Relaxed structures: P-3m1 La2O2S(01-11) on F-43m InSb(110)

5 cells of La2O2S(01-11) on 5 of InSb(110), with [1-213] along [1-1-2]; the film is strained by −0.2% and −3.8% in the plane and +1.8% along its normal. The learned potential PET-MAD placed the film on the substrate, for up to three pairs of terminations. DFT then relaxed up to 6 Å on each side of the interface, with the rest of the substrate held and the rest of the film rigid, and the same atoms of each slab alone.

The interface (50 In, 60 La, 60 O, 30 S and 50 Sb atoms), relaxed in r2SCAN+rVV10:
250
Lattice="4.6157 6.5275 0 -13.847 13.055 0 0 0 56" pbc="T T F"
Sb -4.616 5.098 7.524
Sb 0 5.098 7.524
Sb -9.231 11.625 7.524
Sb -4.616 11.625 7.524
Sb -9.231 18.153 7.524
In -2.311 3.734 8.342
In 2.305 3.734 8.342
In -6.926 10.262 8.342
In -2.311 10.262 8.342
In -6.926 16.789 8.342
In -4.609 6.472 10.025
In 0.006 6.472 10.025
In -9.225 13 10.025
In -4.609 13 10.025
In -9.225 19.527 10.025
Sb -6.917 8.11 10.12
Sb -2.302 8.11 10.12
Sb 2.314 8.11 10.12
Sb -11.533 14.638 10.12
Sb -6.917 14.638 10.12
In -2.308 3.264 12.394
In 2.308 3.264 12.394
Sb -4.616 4.896 12.394
Sb 0 4.896 12.394
In -6.923 9.791 12.394
In -2.308 9.791 12.394
Sb -9.231 11.423 12.394
Sb -4.616 11.423 12.394
In -6.923 16.319 12.394
Sb -9.231 17.951 12.394
In 0 0 14.702
In -4.616 6.527 14.702
In 0 6.527 14.702
Sb -6.923 8.159 14.702
Sb -2.308 8.159 14.702
Sb 2.308 8.159 14.702
In -9.231 13.055 14.702
In -4.616 13.055 14.702
Sb -11.539 14.687 14.702
Sb -6.924 14.687 14.702
In -2.308 3.264 17.009
In 2.308 3.264 17.009
Sb -4.616 4.896 17.009
Sb 0 4.896 17.009
In -6.923 9.791 17.009
In -2.308 9.791 17.009
Sb -9.231 11.423 17.009
Sb -4.616 11.423 17.009
In -6.923 16.319 17.009
Sb -9.231 17.951 17.009
In 0 0 19.317
In -4.616 6.527 19.317
In 0 6.527 19.317
Sb -6.923 8.159 19.317
Sb -2.308 8.159 19.317
Sb 2.308 8.159 19.317
In -9.231 13.055 19.317
In -4.616 13.055 19.317
Sb -11.539 14.687 19.317
Sb -6.924 14.687 19.317
In -2.308 3.264 21.625
In 2.308 3.264 21.625
Sb -4.616 4.896 21.625
Sb 0 4.896 21.625
In -6.923 9.791 21.625
In -2.308 9.791 21.625
Sb -9.231 11.423 21.625
Sb -4.616 11.423 21.625
In -6.923 16.319 21.625
Sb -9.231 17.951 21.625
In 0 0 23.933
In -4.616 6.527 23.933
In 0 6.527 23.933
Sb -6.923 8.159 23.933
Sb -2.308 8.159 23.933
Sb 2.308 8.159 23.933
In -9.231 13.055 23.933
In -4.616 13.055 23.933
Sb -11.539 14.687 23.933
Sb -6.924 14.687 23.933
In -2.054 3.351 26.115
Sb -4.515 4.76 26.105
In -2.285 9.805 26.167
Sb -4.658 11.338 26.179
Sb -9.291 11.366 26.236
In 2.234 3.222 26.298
In -6.985 9.718 26.305
In -7.04 16.306 26.28
Sb -9.312 17.981 26.328
Sb 0.111 5.111 26.398
In -4.573 6.864 27.867
In -4.678 13.402 28.048
In -9.358 13.516 28.042
Sb -2.179 2.164 28.59
In 4.41 6.694 28.595
In 0.097 7.146 28.564
Sb -2.403 8.469 28.579
Sb -6.887 8.175 28.705
Sb -6.978 14.843 28.714
Sb -11.637 14.915 28.797
O 4.005 5.891 30.64
O 0.185 6.955 30.783
O -10.811 11.132 31.17
O -7.135 9.859 31.379
O -3.45 8.443 31.462
La 2.474 7.531 31.697
La -12.247 12.78 31.725
La -1.238 8.816 31.786
La -4.915 10.155 31.824
La -8.601 11.488 31.825
S -5.886 12.955 31.848
S -3.183 3.752 31.937
S -2.205 11.611 31.871
La -10.655 16.919 31.922
S 0.485 2.441 31.955
S -9.602 14.25 31.952
La -0.525 5.116 32.109
La -6.952 15.681 32.112
La -7.883 7.836 32.194
La -4.214 6.481 32.272
O 1.766 5.534 32.778
O -8.565 17.366 32.82
O -1.855 6.784 32.954
O -5.705 8.118 33.026
O -9.416 9.473 32.983
O 2.661 7.947 34.069
O -1.001 9.279 34.14
O -12.104 13.192 34.103
O -4.702 10.613 34.159
O -8.401 11.923 34.166
La 0.296 1.837 34.903
La 1.232 9.662 34.916
La -2.472 10.982 34.917
La -6.171 12.307 34.922
La -9.874 13.61 34.921
S -10.913 16.331 35.027
S -0.719 4.568 35.076
S -4.409 5.885 35.128
S -3.515 13.725 35.121
S -7.223 15.046 35.085
La 1.926 5.99 35.227
La -8.267 17.761 35.236
La -1.752 7.308 35.294
La -5.476 8.631 35.315
La -9.181 9.937 35.298
O 4.129 6.395 36.048
O 0.482 7.684 36.058
O -3.222 9.007 36.068
O -6.937 10.328 36.076
O -10.662 11.629 36.064
O 0.493 2.297 37.315
O -3.2 3.603 37.315
O -2.277 11.436 37.315
O -5.969 12.742 37.315
O -9.662 14.047 37.315
La -0.972 3.982 38.111
La -4.665 5.288 38.111
La -3.742 13.121 38.111
La -7.434 14.426 38.111
La -11.127 15.732 38.111
S 1.685 5.407 38.276
S -2.008 6.712 38.276
S -5.7 8.018 38.276
S -9.393 9.323 38.276
S -8.469 17.156 38.276
La -0.27 0.303 38.44
La 0.653 8.136 38.44
La -3.039 9.441 38.44
La -6.732 10.747 38.44
La -10.424 12.052 38.44
O -1.736 1.985 39.237
O -0.812 9.818 39.237
O -4.505 11.124 39.237
O -8.197 12.429 39.237
O -11.89 13.735 39.237
O -0.791 4.41 40.495
O -4.483 5.715 40.495
O -3.56 13.548 40.495
O -7.253 14.854 40.495
O -10.945 16.159 40.495
La 1.437 4.789 41.291
La -2.256 6.094 41.291
La -5.948 7.4 41.291
La -5.025 15.233 41.291
La -8.718 16.538 41.291
S 4.094 6.213 41.456
S 0.402 7.519 41.456
S -3.291 8.824 41.456
S -6.984 10.13 41.456
S -10.676 11.435 41.456
La -1.553 2.415 41.62
La -0.63 10.248 41.62
La -4.323 11.553 41.62
La -8.015 12.859 41.62
La -11.708 14.164 41.62
O 0.674 2.792 42.418
O -3.019 4.097 42.418
O -2.096 11.931 42.418
O -5.788 13.236 42.418
O -9.481 14.542 42.418
O 1.618 5.216 43.675
O -2.074 6.522 43.675
O -5.767 7.827 43.675
O -9.459 9.133 43.675
O -8.536 16.966 43.675
La 3.848 5.599 44.425
La 0.155 6.904 44.425
La -3.538 8.21 44.425
La -7.23 9.515 44.425
La -10.923 10.821 44.425
S -1.801 1.811 44.606
S -0.878 9.644 44.606
S -4.571 10.95 44.606
S -8.263 12.255 44.606
S -11.956 13.561 44.606
La 0.858 3.237 44.812
La -2.835 4.543 44.812
La -1.912 12.376 44.812
La -5.604 13.681 44.812
La -9.297 14.987 44.812
O -0.605 4.927 45.59
O -4.297 6.233 45.59
O -7.99 7.538 45.59
O -7.067 15.371 45.59
O -10.759 16.677 45.59
O 4.048 6.06 46.731
O 0.356 7.366 46.731
O -3.337 8.671 46.731
O -7.029 9.977 46.731
O -10.722 11.282 46.731
La 2.561 7.704 47.52
La -1.131 9.01 47.52
La -4.824 10.315 47.52
La -8.516 11.621 47.52
La -12.209 12.926 47.52
S 0.595 2.576 47.906
S -3.098 3.882 47.906
La -0.396 5.39 47.948
La -4.088 6.696 47.948
La -7.781 8.001 47.948
S -2.174 11.715 47.906
S -5.867 13.02 47.906
S -9.559 14.326 47.906
La -6.858 15.834 47.948
La -10.55 17.14 47.948
O 1.838 5.779 48.542
O -1.855 7.085 48.542
O -5.548 8.39 48.542
O -9.24 9.696 48.542
O -8.317 17.529 48.542

The strained slab of P-3m1 La2O2S(01-11) alone (60 La, 60 O and 30 S atoms), relaxed in r2SCAN+rVV10:
150
Lattice="4.6157 6.5275 0 -13.847 13.055 0 0 0 30.72" pbc="T T F"
O 3.907 5.802 6.641
O 0.214 7.107 6.641
O -3.478 8.413 6.641
O -7.171 9.718 6.641
O -10.863 11.024 6.641
S 0.528 2.471 7.32
S -3.165 3.777 7.32
La 2.445 7.493 7.253
La -1.248 8.799 7.253
La -4.94 10.104 7.254
La -8.633 11.41 7.254
S -2.241 11.61 7.32
La -12.325 12.715 7.254
S -5.934 12.915 7.32
S -9.626 14.221 7.321
La -0.517 5.179 7.67
La -4.21 6.485 7.67
La -7.902 7.791 7.67
La -6.979 15.624 7.67
La -10.672 16.929 7.67
O 1.693 5.523 8.463
O -2 6.828 8.463
O -5.692 8.134 8.463
O -9.385 9.44 8.463
O -8.461 17.273 8.463
O 2.667 7.974 9.609
O -1.026 9.28 9.609
O -4.718 10.585 9.609
O -8.411 11.891 9.609
O -12.103 13.197 9.609
La 0.282 1.831 10.394
La 1.205 9.664 10.394
La -2.487 10.969 10.394
La -6.18 12.275 10.394
La -9.872 13.581 10.394
S -0.753 4.566 10.598
S -4.445 5.872 10.598
S -3.522 13.705 10.598
S -7.215 15.011 10.598
S -10.907 16.316 10.598
La 1.903 5.998 10.783
La -1.79 7.304 10.783
La -5.482 8.609 10.783
La -9.175 9.915 10.783
La -8.252 17.748 10.783
O 4.133 6.389 11.555
O 0.44 7.694 11.555
O -3.252 9 11.554
O -6.945 10.306 11.555
O -10.637 11.611 11.555
O 0.476 2.268 12.806
O -3.216 3.574 12.806
O -2.293 11.407 12.806
O -5.985 12.712 12.806
O -9.678 14.018 12.806
La -0.989 3.953 13.602
La -4.681 5.258 13.602
La -3.758 13.091 13.602
La -7.45 14.397 13.602
La -11.143 15.702 13.602
S 1.669 5.377 13.767
S -2.024 6.683 13.767
S -5.716 7.988 13.767
S -9.409 9.294 13.767
S -8.486 17.127 13.767
La -0.286 0.273 13.931
La 0.637 8.106 13.931
La -3.056 9.412 13.931
La -6.748 10.717 13.931
La -10.441 12.023 13.931
O -1.752 1.956 14.728
O -0.829 9.789 14.728
O -4.521 11.095 14.728
O -8.214 12.4 14.728
O -11.906 13.706 14.728
O -0.807 4.38 15.986
O -4.5 5.686 15.986
O -3.576 13.519 15.986
O -7.269 14.824 15.986
O -10.961 16.13 15.986
La 1.421 4.759 16.782
La -2.272 6.065 16.782
La -5.965 7.37 16.782
La -5.041 15.203 16.782
La -8.734 16.509 16.782
S 4.078 6.184 16.947
S 0.385 7.489 16.947
S -3.307 8.795 16.947
S -7 10.1 16.947
S -10.692 11.406 16.947
La -1.57 2.385 17.111
La -0.646 10.218 17.111
La -4.339 11.524 17.111
La -8.031 12.829 17.111
La -11.724 14.135 17.111
O 0.657 2.763 17.908
O -3.035 4.068 17.908
O -2.112 11.901 17.908
O -5.804 13.207 17.908
O -9.497 14.512 17.908
O 1.602 5.187 19.166
O -2.09 6.492 19.166
O -5.783 7.798 19.166
O -9.475 9.103 19.166
O -8.552 16.936 19.166
La 3.831 5.569 19.916
La 0.139 6.875 19.916
La -3.554 8.181 19.916
La -7.246 9.486 19.916
La -10.939 10.791 19.916
S -1.817 1.782 20.097
S -0.894 9.615 20.097
S -4.587 10.921 20.097
S -8.279 12.226 20.097
S -11.972 13.532 20.097
La 0.842 3.208 20.303
La -2.851 4.513 20.303
La -1.928 12.346 20.303
La -5.62 13.652 20.303
La -9.313 14.957 20.303
O -0.621 4.898 21.081
O -4.314 6.203 21.081
O -3.39 14.036 21.081
O -7.083 15.342 21.081
O -10.775 16.648 21.081
O 4.032 6.031 22.222
O 0.34 7.336 22.222
O -3.353 8.642 22.222
O -7.045 9.947 22.222
O -10.738 11.253 22.222
La 2.545 7.675 23.01
La -1.147 8.98 23.01
La -4.84 10.286 23.01
La -8.533 11.591 23.01
La -12.225 12.897 23.01
S 0.579 2.547 23.396
S -3.114 3.852 23.396
La -0.412 5.361 23.439
La -4.104 6.666 23.439
La -7.797 7.972 23.439
S -2.191 11.685 23.396
S -5.883 12.991 23.396
S -9.576 14.296 23.396
La -6.874 15.805 23.439
La -10.566 17.11 23.439
O 1.821 5.75 24.032
O -1.871 7.055 24.032
O -5.564 8.361 24.032
O -9.256 9.666 24.032
O -8.333 17.499 24.032
